Relaxed point defects in Ba5Nb2O10 (C2221)

Each is one defect in a periodic cell, named by the atoms that it adds and removes. Nearby atoms may have rearranged, and its site needn't be the most stable one. Unless it was free, the lattice is the bulk crystal's, which may come from another functional.

One interstitial O atom (Ba10Nb4O21), relaxed in r2SCAN with the lattice free:
35
Lattice="-0.0432 -0.009 18.26 6.0479 0.0202 18.2452 -9.0686 5.2536 -18.2405" pbc="T T T"
Ba -9.019 5.223 -15.723
O -7.274 4.225 -13.894
Ba -9.019 5.235 -11.585
Ba -5.771 3.624 -8.746
O -4.414 2.985 -6.749
Ba -6.056 3.537 -4.579
Nb -3.029 1.786 -3.139
O -4.334 2.642 -2.111
Ba -6.207 3.632 -0.464
O -2.878 4.405 -0.062
Ba -3.085 1.826 0.427
O -1.024 2.542 1.93
O -5.765 5.07 2.097
O -4.284 2.704 2.465
Nb -5.946 3.452 3.077
O 0.131 1.959 4.563
O -4.709 4.314 4.739
O -1.562 2.7 6.709
O -6.301 5.097 6.988
Ba -2.744 1.736 8.703
O 2.66 0.385 11.044
O -1.645 2.625 11.184
Ba -0.019 0.055 11.558
Nb -3.059 1.835 12.182
O 1.626 1.213 13.651
O -2.83 3.322 13.771
Ba -0.021 0.044 15.672
O 2.969 0.041 15.849
O -1.488 2.293 16.067
O 0.87 0.382 18.241
Ba 3.05 1.684 22.851
Nb 0.006 3.486 24.267
O 1.249 2.632 25.391
O 5.256 0.044 27.331
O 4.228 0.907 31.733
